Relaxed structures from a DFT study of RuH2(PF3)2 adsorbed on Al-terminated RuAl(100) precovered with 7.4 Al per nm²

They can include metastable forms and reference structures, such as a clean host or a free molecule. Learned potentials proposed many of the starting structures, and made any amorphous part.

A slab (Al56F6H2P2Ru37), relaxed in rev-vdW-DF2 with the first 48 atoms held:
103
Lattice="10.7907 0 0 -4.1503 9.9606 0 0 0 27.5" pbc="T T F"
Al 0 0 6
Al 4.15 0.83 6
Al 8.3 1.66 6
Al 1.66 2.49 6
Al 5.81 3.32 6
Al -0.83 4.15 6
Al 3.32 4.98 6
Al 7.471 5.81 6
Al 0.83 6.64 6
Al 4.98 7.471 6
Al -1.66 8.3 6
Al 2.49 9.131 6
Ru 2.075 0.415 7.496
Ru 6.225 1.245 7.496
Ru -0.415 2.075 7.496
Ru 3.735 2.905 7.496
Ru 7.886 3.735 7.496
Ru 1.245 4.565 7.496
Ru 5.395 5.395 7.496
Ru -1.245 6.225 7.496
Ru 2.905 7.056 7.496
Ru 7.055 7.886 7.496
Ru 0.415 8.716 7.496
Ru 4.565 9.546 7.496
Al 0 0 8.993
Al 4.15 0.83 8.993
Al 8.3 1.66 8.993
Al 1.66 2.49 8.993
Al 5.81 3.32 8.993
Al -0.83 4.15 8.993
Al 3.32 4.98 8.993
Al 7.471 5.81 8.993
Al 0.83 6.64 8.993
Al 4.98 7.471 8.993
Al -1.66 8.3 8.993
Al 2.49 9.131 8.993
Ru 2.075 0.415 10.489
Ru 6.225 1.245 10.489
Ru -0.415 2.075 10.489
Ru 3.735 2.905 10.489
Ru 7.886 3.735 10.489
Ru 1.245 4.565 10.489
Ru 5.395 5.395 10.489
Ru -1.245 6.225 10.489
Ru 2.905 7.056 10.489
Ru 7.055 7.886 10.489
Ru 0.415 8.716 10.489
Ru 4.565 9.546 10.489
Al 8.299 1.654 11.949
Al -0.849 4.16 11.924
Al 0.841 6.646 11.95
Al 4.146 0.833 11.973
Al 1.687 2.471 11.97
Al 5.794 3.338 11.986
Al 3.342 4.972 11.989
Al 7.432 5.834 11.993
Al 5.002 7.449 11.997
Al -1.679 8.31 11.982
Al 2.495 9.125 11.955
Al -4.131 9.949 11.984
Ru -0.432 2.108 13.448
Ru 1.204 4.563 13.445
Ru 6.262 1.252 13.493
Ru 7.891 3.738 13.481
Ru -1.243 6.219 13.472
Ru 2.908 7.041 13.517
Ru 0.425 8.683 13.493
Ru 4.581 9.549 13.491
Ru 2.081 0.408 13.565
Ru 3.742 2.901 13.565
Ru 7.06 7.918 13.639
Ru 5.373 5.379 13.672
Al 2.507 9.133 14.74
Al 4.2 0.796 14.757
Al 8.338 1.705 14.844
Al 1.595 2.529 14.819
Al -0.839 4.154 14.766
Al 7.527 5.786 14.821
Al 0.792 6.587 14.838
Al 4.959 7.499 14.846
Al -0.049 0.17 14.865
Al 5.89 3.271 14.877
Al 3.136 4.946 14.861
Al -1.588 8.243 14.867
Al 2.141 0.413 16.558
Al 6.247 1.118 16.641
Al 3.744 2.822 16.567
Al 5.003 5.246 16.582
Al 2.821 7.123 16.576
Al 7.037 8.255 16.555
Al 0.546 8.738 16.634
Al 4.47 9.607 16.656
Ru 5.036 7.438 18.104
H 5.61 5.817 18.178
H 4.623 9.051 18.427
F -2.678 6.911 19.265
F 2.551 5.642 19.447
P 6.753 7.699 19.49
P 3.438 6.953 19.572
F 2.272 7.992 19.84
F -3.436 9.133 19.784
F 6.566 7.267 20.998
F 3.841 6.741 21.085

A slab (Al56F6H2P2Ru37), relaxed in rev-vdW-DF2 with the first 48 atoms held:
103
Lattice="10.7907 0 0 -4.1503 9.9606 0 0 0 27.5" pbc="T T F"
Al 0 0 6
Al 4.15 0.83 6
Al 8.3 1.66 6
Al 1.66 2.49 6
Al 5.81 3.32 6
Al -0.83 4.15 6
Al 3.32 4.98 6
Al 7.471 5.81 6
Al 0.83 6.64 6
Al 4.98 7.471 6
Al -1.66 8.3 6
Al 2.49 9.131 6
Ru 2.075 0.415 7.496
Ru 6.225 1.245 7.496
Ru -0.415 2.075 7.496
Ru 3.735 2.905 7.496
Ru 7.886 3.735 7.496
Ru 1.245 4.565 7.496
Ru 5.395 5.395 7.496
Ru -1.245 6.225 7.496
Ru 2.905 7.056 7.496
Ru 7.055 7.886 7.496
Ru 0.415 8.716 7.496
Ru 4.565 9.546 7.496
Al 0 0 8.993
Al 4.15 0.83 8.993
Al 8.3 1.66 8.993
Al 1.66 2.49 8.993
Al 5.81 3.32 8.993
Al -0.83 4.15 8.993
Al 3.32 4.98 8.993
Al 7.471 5.81 8.993
Al 0.83 6.64 8.993
Al 4.98 7.471 8.993
Al -1.66 8.3 8.993
Al 2.49 9.131 8.993
Ru 2.075 0.415 10.489
Ru 6.225 1.245 10.489
Ru -0.415 2.075 10.489
Ru 3.735 2.905 10.489
Ru 7.886 3.735 10.489
Ru 1.245 4.565 10.489
Ru 5.395 5.395 10.489
Ru -1.245 6.225 10.489
Ru 2.905 7.056 10.489
Ru 7.055 7.886 10.489
Ru 0.415 8.716 10.489
Ru 4.565 9.546 10.489
Al 4.127 0.833 11.964
Al 8.32 1.659 11.961
Al 1.667 2.478 11.985
Al 5.809 3.336 11.963
Al -0.831 4.142 11.957
Al 3.328 4.973 11.967
Al 7.456 5.84 12.005
Al 0.808 6.633 11.951
Al 5.007 7.477 11.991
Al -1.695 8.304 12.004
Al 2.511 9.133 11.95
Al -4.129 9.936 12.009
Ru 6.24 1.247 13.448
Ru -0.406 2.064 13.517
Ru 3.754 2.92 13.522
Ru 7.897 3.73 13.492
Ru 1.227 4.572 13.492
Ru 5.389 5.386 13.54
Ru -1.243 6.214 13.515
Ru 2.863 7.047 13.461
Ru 0.414 8.699 13.47
Ru 4.602 9.579 13.531
Ru 2.069 0.421 13.576
Ru 7.059 7.895 13.719
Al 4.196 0.821 14.749
Al 2.488 9.137 14.742
Al 8.289 1.687 14.843
Al 1.663 2.538 14.844
Al 5.864 3.301 14.835
Al -0.823 4.125 14.783
Al 3.251 4.992 14.836
Al 4.85 7.474 14.761
Al 7.518 5.714 14.9
Al 0.809 6.621 14.865
Al -1.591 8.28 14.892
Al 0.012 0.121 15.068
Al 6.75 7.704 16.51
Al 3.847 2.866 16.622
Al 5.258 5.446 16.583
Al 6.208 1.161 16.667
Al 2.882 7.157 16.684
Al 0.459 8.773 16.666
Al 4.419 9.525 16.732
Al 2.271 0.503 16.765
F -0.766 3.206 17.282
Ru -4.086 9.876 17.933
H -3.301 8.375 18.018
P -0.49 2.02 18.353
H 1.558 0.262 18.619
F 9.024 2.336 19.233
F 0.548 2.855 19.205
P 5.808 9.115 19.815
F 5.58 7.552 19.946
F 4.374 9.576 20.309
F 6.555 9.319 21.195

A slab (Al56F6H2P2Ru37), relaxed in rev-vdW-DF2 with the first 48 atoms held:
103
Lattice="10.7907 0 0 -4.1503 9.9606 0 0 0 27.5" pbc="T T F"
Al 0 0 6
Al 4.15 0.83 6
Al 8.3 1.66 6
Al 1.66 2.49 6
Al 5.81 3.32 6
Al -0.83 4.15 6
Al 3.32 4.98 6
Al 7.471 5.81 6
Al 0.83 6.64 6
Al 4.98 7.471 6
Al -1.66 8.3 6
Al 2.49 9.131 6
Ru 2.075 0.415 7.496
Ru 6.225 1.245 7.496
Ru -0.415 2.075 7.496
Ru 3.735 2.905 7.496
Ru 7.886 3.735 7.496
Ru 1.245 4.565 7.496
Ru 5.395 5.395 7.496
Ru -1.245 6.225 7.496
Ru 2.905 7.056 7.496
Ru 7.055 7.886 7.496
Ru 0.415 8.716 7.496
Ru 4.565 9.546 7.496
Al 0 0 8.993
Al 4.15 0.83 8.993
Al 8.3 1.66 8.993
Al 1.66 2.49 8.993
Al 5.81 3.32 8.993
Al -0.83 4.15 8.993
Al 3.32 4.98 8.993
Al 7.471 5.81 8.993
Al 0.83 6.64 8.993
Al 4.98 7.471 8.993
Al -1.66 8.3 8.993
Al 2.49 9.131 8.993
Ru 2.075 0.415 10.489
Ru 6.225 1.245 10.489
Ru -0.415 2.075 10.489
Ru 3.735 2.905 10.489
Ru 7.886 3.735 10.489
Ru 1.245 4.565 10.489
Ru 5.395 5.395 10.489
Ru -1.245 6.225 10.489
Ru 2.905 7.056 10.489
Ru 7.055 7.886 10.489
Ru 0.415 8.716 10.489
Ru 4.565 9.546 10.489
Al 4.14 0.861 11.971
Al 8.302 1.668 11.953
Al 1.686 2.492 11.992
Al 5.787 3.343 11.998
Al -0.819 4.16 11.954
Al 3.341 4.963 12.011
Al 7.446 5.819 11.993
Al 0.834 6.617 11.963
Al 4.981 7.453 11.987
Al -1.679 8.293 11.964
Al 2.502 9.118 11.952
Al -4.145 9.954 11.97
Ru 0.416 8.693 13.435
Ru 2.073 0.401 13.513
Ru 6.24 1.268 13.471
Ru -0.426 2.09 13.482
Ru 7.909 3.742 13.493
Ru 1.252 4.559 13.514
Ru -1.25 6.217 13.506
Ru 2.882 7.017 13.536
Ru 7.062 7.895 13.548
Ru 4.562 9.568 13.49
Ru 5.391 5.389 13.605
Ru 3.736 2.916 13.673
Al 2.471 9.147 14.73
Al -0.024 0.064 14.836
Al 4.188 0.754 14.751
Al -0.806 4.154 14.789
Al 0.781 6.628 14.85
Al 4.95 7.511 14.776
Al -1.626 8.271 14.837
Al 8.316 1.691 14.852
Al 1.584 2.471 14.865
Al 5.912 3.325 14.9
Al 7.523 5.79 14.894
Al 3.23 4.984 15.052
Al 2.159 0.355 16.628
Al 6.215 1.201 16.641
Al 3.777 2.78 16.593
Al 2.865 7.2 16.632
Al 6.951 7.996 16.594
Al 4.466 9.51 16.623
Al 5.503 5.651 16.69
Al 0.484 8.755 16.661
F 0.076 4.315 17.538
Ru 3.395 5.016 17.959
H 3.85 3.422 18.292
H 3.011 6.615 18.357
P 1.318 4.516 18.561
F 1.044 3.186 19.379
F 0.547 5.52 19.514
P 4.561 5.263 19.816
F 5.831 4.355 20.076
F 5.215 6.666 20.15
F 3.879 5.036 21.228

A slab (Al56F6H2P2Ru37), relaxed in rev-vdW-DF2 with the first 48 atoms held:
103
Lattice="10.7907 0 0 -4.1503 9.9606 0 0 0 27.5" pbc="T T F"
Al 0 0 6
Al 4.15 0.83 6
Al 8.3 1.66 6
Al 1.66 2.49 6
Al 5.81 3.32 6
Al -0.83 4.15 6
Al 3.32 4.98 6
Al 7.471 5.81 6
Al 0.83 6.64 6
Al 4.98 7.471 6
Al -1.66 8.3 6
Al 2.49 9.131 6
Ru 2.075 0.415 7.496
Ru 6.225 1.245 7.496
Ru -0.415 2.075 7.496
Ru 3.735 2.905 7.496
Ru 7.886 3.735 7.496
Ru 1.245 4.565 7.496
Ru 5.395 5.395 7.496
Ru -1.245 6.225 7.496
Ru 2.905 7.056 7.496
Ru 7.055 7.886 7.496
Ru 0.415 8.716 7.496
Ru 4.565 9.546 7.496
Al 0 0 8.993
Al 4.15 0.83 8.993
Al 8.3 1.66 8.993
Al 1.66 2.49 8.993
Al 5.81 3.32 8.993
Al -0.83 4.15 8.993
Al 3.32 4.98 8.993
Al 7.471 5.81 8.993
Al 0.83 6.64 8.993
Al 4.98 7.471 8.993
Al -1.66 8.3 8.993
Al 2.49 9.131 8.993
Ru 2.075 0.415 10.489
Ru 6.225 1.245 10.489
Ru -0.415 2.075 10.489
Ru 3.735 2.905 10.489
Ru 7.886 3.735 10.489
Ru 1.245 4.565 10.489
Ru 5.395 5.395 10.489
Ru -1.245 6.225 10.489
Ru 2.905 7.056 10.489
Ru 7.055 7.886 10.489
Ru 0.415 8.716 10.489
Ru 4.565 9.546 10.489
Al 2.497 9.122 11.949
Al 4.14 0.858 11.969
Al 8.302 1.672 11.954
Al 1.68 2.487 11.986
Al 5.793 3.347 12.003
Al -0.821 4.157 11.955
Al 3.349 4.962 12.003
Al 7.441 5.816 12.003
Al 0.828 6.626 11.957
Al 4.989 7.448 11.989
Al -1.679 8.291 11.967
Al -4.145 9.953 11.972
Ru 2.069 0.391 13.513
Ru 6.242 1.256 13.474
Ru -0.425 2.091 13.494
Ru 7.909 3.738 13.503
Ru 1.256 4.562 13.507
Ru -1.235 6.218 13.501
Ru 2.884 7.018 13.487
Ru 0.414 8.709 13.452
Ru 4.56 9.575 13.484
Ru 3.733 2.92 13.616
Ru 7.053 7.889 13.555
Ru 5.383 5.385 13.682
Al 2.479 9.121 14.738
Al 10.763 0.061 14.843
Al 4.174 0.795 14.758
Al 1.617 2.464 14.841
Al -0.794 4.157 14.796
Al 0.812 6.645 14.834
Al 4.902 7.546 14.779
Al -1.631 8.263 14.839
Al 8.316 1.687 14.862
Al 5.892 3.276 14.895
Al 7.574 5.79 14.893
Al 3.19 4.982 15.051
Al 5.455 5.613 16.493
Al 2.155 0.327 16.647
Al 6.922 7.958 16.572
Al 6.21 1.176 16.658
Al 3.783 2.76 16.705
Al 0.466 8.767 16.659
Al 4.461 9.509 16.665
Al 2.809 7.234 16.796
F -0.014 4.378 17.168
Ru 3.331 4.991 17.931
H 4.915 5.541 18.199
P 1.192 4.532 18.266
H 3.045 6.521 18.605
F 0.792 3.221 19.055
F 0.386 5.556 19.162
P 3.967 3.974 19.794
F 5.498 3.597 19.943
F 3.362 2.581 20.244
F 3.813 4.707 21.188

A slab (Al56F6H2P2Ru37), relaxed in rev-vdW-DF2 with the first 48 atoms held:
103
Lattice="10.7907 0 0 -4.1503 9.9606 0 0 0 27.5" pbc="T T F"
Al 0 0 6
Al 4.15 0.83 6
Al 8.3 1.66 6
Al 1.66 2.49 6
Al 5.81 3.32 6
Al -0.83 4.15 6
Al 3.32 4.98 6
Al 7.471 5.81 6
Al 0.83 6.64 6
Al 4.98 7.471 6
Al -1.66 8.3 6
Al 2.49 9.131 6
Ru 2.075 0.415 7.496
Ru 6.225 1.245 7.496
Ru -0.415 2.075 7.496
Ru 3.735 2.905 7.496
Ru 7.886 3.735 7.496
Ru 1.245 4.565 7.496
Ru 5.395 5.395 7.496
Ru -1.245 6.225 7.496
Ru 2.905 7.056 7.496
Ru 7.055 7.886 7.496
Ru 0.415 8.716 7.496
Ru 4.565 9.546 7.496
Al 0 0 8.993
Al 4.15 0.83 8.993
Al 8.3 1.66 8.993
Al 1.66 2.49 8.993
Al 5.81 3.32 8.993
Al -0.83 4.15 8.993
Al 3.32 4.98 8.993
Al 7.471 5.81 8.993
Al 0.83 6.64 8.993
Al 4.98 7.471 8.993
Al -1.66 8.3 8.993
Al 2.49 9.131 8.993
Ru 2.075 0.415 10.489
Ru 6.225 1.245 10.489
Ru -0.415 2.075 10.489
Ru 3.735 2.905 10.489
Ru 7.886 3.735 10.489
Ru 1.245 4.565 10.489
Ru 5.395 5.395 10.489
Ru -1.245 6.225 10.489
Ru 2.905 7.056 10.489
Ru 7.055 7.886 10.489
Ru 0.415 8.716 10.489
Ru 4.565 9.546 10.489
Al 2.479 9.139 11.94
Al 0.022 0.017 11.987
Al 4.126 0.847 11.992
Al 8.323 1.677 11.967
Al 1.691 2.473 12.022
Al 5.793 3.327 11.985
Al -0.819 4.145 11.977
Al 3.311 4.952 11.989
Al 7.465 5.816 11.973
Al 0.822 6.611 11.969
Al 4.991 7.464 11.951
Al -1.674 8.311 11.985
Ru 2.886 7.052 13.449
Ru 4.562 9.564 13.45
Ru 6.244 1.266 13.478
Ru 7.911 3.742 13.501
Ru 5.393 5.396 13.511
Ru -1.242 6.199 13.508
Ru 7.054 7.889 13.515
Ru 0.402 8.688 13.476
Ru 2.063 0.409 13.624
Ru -0.386 2.111 13.551
Ru 3.738 2.919 13.638
Ru 1.223 4.524 13.562
Al 4.944 7.493 14.73
Al 2.487 9.131 14.719
Al 10.727 0.033 14.847
Al 4.195 0.796 14.79
Al 8.331 1.678 14.835
Al 3.271 5.033 14.846
Al 7.486 5.799 14.839
Al 0.824 6.607 14.842
Al 5.902 3.341 14.865
Al -1.645 8.215 14.866
Al -0.847 4.156 14.969
Al 1.647 2.494 15.137
Al 6.258 1.146 16.629
Al 5.323 5.516 16.62
Al 6.915 7.914 16.611
Al 0.512 8.732 16.629
Al 4.446 9.498 16.648
Al 2.127 0.144 16.719
Al 4.027 2.957 16.715
F -1.032 4.232 16.728
Al 2.904 7.19 16.655
Ru 1.977 2.314 17.933
H 2.747 3.814 17.898
H 1.153 0.841 18.18
P 0.196 3.406 18.326
F -1.189 2.902 18.914
F 0.108 4.886 18.885
P 3.049 1.852 19.8
F 3.876 0.498 19.935
F 4.187 2.825 20.325
F 2.259 1.711 21.165
